Relaxed structures from a DFT study of these cases:
- a full inhibitor layer of methanesulfonic acid (bound by MeSO3H + OH* → CH3SO3* + H2O) on amorphous HfO2 with 6.7 OH per nm²
- an inhibitor layer of methanesulfonic acid (bound by MeSO3H + OH* → CH3SO3* + H2O) on amorphous HfO2 with 6.7 OH per nm²

They can include metastable forms and reference structures, such as a clean host or a free molecule. Learned potentials proposed many of the starting structures, and made any amorphous part.

A slab (C4H22Hf28O71S4), relaxed in r2SCAN+rVV10 with the first 49 atoms held:
129
Lattice="11.0452 0 0 -0.3012 10.8186 0 0 0 30" pbc="T T F"
H 3.936 6.808 6
O 4.147 7.473 6.655
H 0.503 1.544 7.021
H 2.618 3.776 7.005
O 1.034 0.885 7.479
O 1.971 3.436 7.627
H 6.892 8.544 7.691
O 1.544 9.102 7.87
O 9.528 8.735 8.066
Hf 3.057 7.979 8.209
H 4.377 10.627 8.22
O 2.018 6.307 8.3
O 4.565 9.685 8.312
O 6.901 8.257 8.61
Hf -0.088 9.996 8.559
O 10.165 4.413 8.75
Hf 2.333 1.742 8.914
O 4.261 1.958 8.916
Hf 1.026 4.792 8.981
H 6.879 6.044 8.958
O 9.872 0.572 9.287
O 6.962 5.309 9.578
O 7.571 2.533 9.751
Hf 8.725 8.243 9.782
O 1.72 0.124 9.932
Hf 5.617 9.168 10.042
O 1.548 3.061 10.13
Hf 8.717 4.309 10.109
O 3.958 7.954 10.117
Hf 5.618 2.347 10.356
O 9.403 6.454 10.389
O 10.53 9.066 10.431
O 5.564 0.263 10.567
Hf 8.797 1.012 10.78
O 7.66 9.826 10.836
O 0.983 5.385 10.872
O 5.046 4.194 10.951
O 6.887 7.56 10.973
O 9.74 2.813 11.216
Hf 6.206 5.764 11.69
O 1.466 8.172 11.661
Hf 0.733 10.249 11.7
Hf -0.152 6.857 11.828
Hf 0.517 3.438 11.92
O 7.726 4.499 11.956
O 4.279 2.079 12.061
O 6.846 1.814 12.203
Hf 3.387 7.977 12.179
O 5.192 9.052 12.168
O 9.972 0.171 12.237
O 1.005 1.483 12.327
O 4.154 6.129 12.353
O 10.336 5.05 12.649
O 2.791 10.171 12.563
Hf 5.208 0.318 12.66
Hf 4.024 3.946 12.788
O 9.387 8.099 12.803
Hf 7.365 8.735 12.781
O 2.075 4.045 13.24
O 6.726 6.922 13.457
Hf 7.457 3.19 13.562
O 5.788 4.39 13.574
O 6.686 10.481 13.611
O 0.419 9.886 13.689
Hf 10.757 1.045 13.953
O 0.401 6.875 13.969
O 8.837 1.777 14.18
O -0.036 3.108 14.153
O 2.976 8.111 14.265
O 4.381 0.255 14.536
O 8.274 4.856 14.559
Hf 10.29 5.083 14.669
Hf 10.118 8.6 14.737
Hf 2.239 10.077 14.655
O 3.897 3.029 14.763
O 7.923 8.702 14.902
O 1.637 1.148 14.971
O 6.493 2.012 15.031
H 5.826 4.935 14.998
Hf 1.846 3.18 15.15
Hf 7.904 0.328 15.275
Hf 7.531 6.636 15.279
O 9.584 10.526 15.316
Hf 1.826 6.904 15.477
O 9.538 6.815 15.655
O 0.967 4.973 15.76
O 3.429 5.717 15.754
O 0.949 8.738 15.836
O 6.025 5.342 15.922
Hf 4.787 1.609 15.98
O 9.509 3.976 16.607
O 6.316 0.111 16.669
O 3.109 10.72 16.765
O 0.132 2.24 16.882
O 8.777 1.672 16.991
O 3.087 2.946 16.98
H 5.726 10.086 17.033
Hf 4.396 4.773 17.078
S 9.823 2.693 17.235
H 6.548 3.155 17.269
O 7.003 7.47 17.251
O 5.595 3.051 17.388
O 1.81 7.02 17.691
H 2.766 2.629 17.838
H 0.972 0.269 18.004
H 0.964 9.324 18.02
S 2.931 10.572 18.278
O 5.318 6.145 18.424
S 6.7 6.723 18.501
C 1.21 10.273 18.493
O 2.931 5.067 18.615
O 3.693 9.438 18.744
S 1.855 6.081 18.834
O 3.556 1.031 18.883
O 7.688 5.755 18.867
C 9.768 2.948 18.972
H 8.776 3.321 19.219
H 10.523 3.689 19.221
O 0.598 5.489 19.176
H 5.76 8.655 19.447
H 9.957 1.991 19.454
H 1.023 10.267 19.566
C 6.563 7.973 19.728
H 7.522 8.485 19.772
H 3.357 7.503 19.942
C 2.417 7.028 20.204
H 1.66 7.78 20.417
H 6.348 7.481 20.674
H 2.52 6.341 21.041
